Relaxed structures: Pa-3 PtAs2(100) on I41/amd Mg2NF(001)

1 cell of PtAs2(100) on 2 of Mg2NF(001), with [001] along [110]; the film is strained by −2.0% and −2.0% in the plane and +1.2% along its normal. The learned potential PET-MAD placed the film on the substrate, for up to three pairs of terminations. DFT then relaxed up to 6 Å on each side of the interface, with the rest of the substrate held and the rest of the film rigid, and the same atoms of each slab alone.

The interface (32 As, 16 F, 32 Mg, 16 N and 16 Pt atoms), relaxed in r2SCAN+rVV10:
112
Lattice="4.1561 4.1561 0 -4.1561 4.1561 0 0 0 56" pbc="T T F"
Mg 2.074 2.078 6.631
Mg 2.074 6.234 6.631
F -0.002 2.078 6.693
F -0.002 6.234 6.693
N -2.082 4.156 6.962
N 2.074 4.156 6.962
Mg -0.003 4.154 7.219
Mg 4.153 4.154 7.219
Mg -2.08 4.155 9.058
Mg 2.076 4.155 9.058
N -0.002 4.156 9.434
N 4.155 4.156 9.434
F 2.077 2.076 9.491
F 2.077 6.233 9.491
Mg -0.002 2.077 9.823
Mg -0.002 6.234 9.823
Mg 0 0 11.566
Mg 0 4.156 11.566
N 0 2.078 11.934
F -2.078 4.156 11.934
F 2.078 4.156 11.934
N 0 6.234 11.934
Mg -2.078 2.078 12.303
Mg 2.078 2.078 12.303
Mg 0 2.078 14.062
Mg 0 6.234 14.062
F 0 0 14.431
N -2.078 2.078 14.431
N 2.078 2.078 14.431
F 0 4.156 14.431
Mg -2.078 4.156 14.8
Mg 2.078 4.156 14.8
Mg -2.078 2.078 16.559
Mg 2.078 2.078 16.559
F 0 2.078 16.927
N -2.078 4.156 16.927
N 2.078 4.156 16.927
F 0 6.234 16.927
Mg 0 0 17.296
Mg 0 4.156 17.296
Mg -2.078 4.156 19.055
Mg 2.078 4.156 19.055
N 0 0 19.424
F -2.078 2.078 19.424
F 2.078 2.078 19.424
N 0 4.156 19.424
Mg 0 2.078 19.793
Mg 0 6.234 19.793
Mg -0.01 4.159 21.558
Mg 4.143 4.155 21.621
F 2.07 4.155 21.821
N 0.032 2.098 21.892
F -2.094 4.162 21.874
N -0.054 6.217 21.919
Mg 2.069 2.084 22.114
Mg 2.062 6.227 22.207
Mg -0.036 2.06 24.007
F 4.045 4.149 23.97
Mg 0.038 6.273 24.097
N -2.057 2.085 24.235
F 0.018 4.191 24.309
N 1.968 2.049 24.71
Mg -1.977 4.018 24.828
Mg 2.095 4.325 24.899
As 1.839 2.079 26.671
As 0.634 7.268 26.867
Pt 2.737 4.154 27.536
Pt -1.437 4.153 27.55
As -0.311 2.061 28.032
As 0.648 5.239 28.12
As 2.686 3.056 29.806
As -2.464 4.008 29.824
Pt 0.604 1.948 30.477
Pt 0.594 6.09 30.527
As -0.53 4.021 31.217
As 2.681 4.973 31.217
As 1.538 1.936 32.804
As 0.581 7.043 32.805
Pt -1.494 4.008 33.528
Pt 2.661 4.008 33.528
As -0.371 1.923 34.25
As 0.586 5.132 34.248
As 2.661 3.052 35.84
As -2.45 4.003 35.839
Pt 0.582 1.93 36.564
Pt 0.58 6.086 36.562
As -0.543 4.015 37.286
As 2.657 4.963 37.283
As 1.538 1.936 38.875
As 0.581 7.043 38.876
Pt -1.494 4.008 39.599
Pt 2.661 4.008 39.599
As -0.371 1.923 40.321
As 0.586 5.132 40.319
As 2.661 3.052 41.911
As -2.45 4.003 41.91
Pt 0.582 1.93 42.635
Pt 0.58 6.086 42.633
As -0.543 4.015 43.356
As 2.657 4.963 43.354
As 1.545 1.926 44.948
As 0.575 7.054 44.947
Pt -1.508 4.004 45.665
Pt 2.651 3.999 45.665
As -0.387 1.919 46.357
As 0.567 5.124 46.357
As 2.663 3.076 48.061
As -2.436 4.016 48.06
Pt 0.537 1.969 48.573
Pt 0.611 6.047 48.575
As -0.455 4.034 49.427
As 2.68 5.055 49.429

The strained slab of Pa-3 PtAs2(100) alone (32 As and 16 Pt atoms), relaxed in r2SCAN+rVV10:
48
Lattice="4.1561 4.1561 0 -4.1561 4.1561 0 0 0 35.84" pbc="T T F"
As 1.662 2.112 6.564
As 0.657 7.273 6.564
Pt 2.721 4.105 7.46
Pt -1.507 4.176 7.46
As -0.317 2.065 7.957
As 0.61 5.294 7.957
As 2.596 3.096 9.63
As -2.515 4.051 9.631
Pt 0.528 1.995 10.332
Pt 0.539 6.139 10.332
As -0.584 4.068 11.056
As 2.614 5.027 11.055
As 1.492 1.996 12.645
As 0.536 7.102 12.646
Pt -1.539 4.068 13.369
Pt 2.616 4.068 13.368
As -0.416 1.983 14.09
As 0.54 5.192 14.089
As 2.615 3.112 15.681
As -2.496 4.062 15.679
Pt 0.536 1.99 16.404
Pt 0.535 6.146 16.402
As -0.588 4.075 17.126
As 2.611 5.023 17.124
As 1.492 1.996 18.716
As 0.536 7.102 18.717
Pt -1.539 4.068 19.439
Pt 2.616 4.068 19.439
As -0.416 1.983 20.161
As 0.54 5.192 20.16
As 2.615 3.112 21.752
As -2.496 4.062 21.75
Pt 0.536 1.99 22.475
Pt 0.535 6.146 22.473
As -0.588 4.075 23.197
As 2.611 5.023 23.195
As 1.5 1.986 24.789
As 0.53 7.114 24.788
Pt -1.554 4.064 25.505
Pt 2.606 4.059 25.505
As -0.433 1.979 26.197
As 0.522 5.183 26.198
As 2.618 3.136 27.901
As -2.482 4.076 27.901
Pt 0.492 2.029 28.413
Pt 0.565 6.106 28.416
As -0.501 4.094 29.267
As 2.635 5.115 29.269
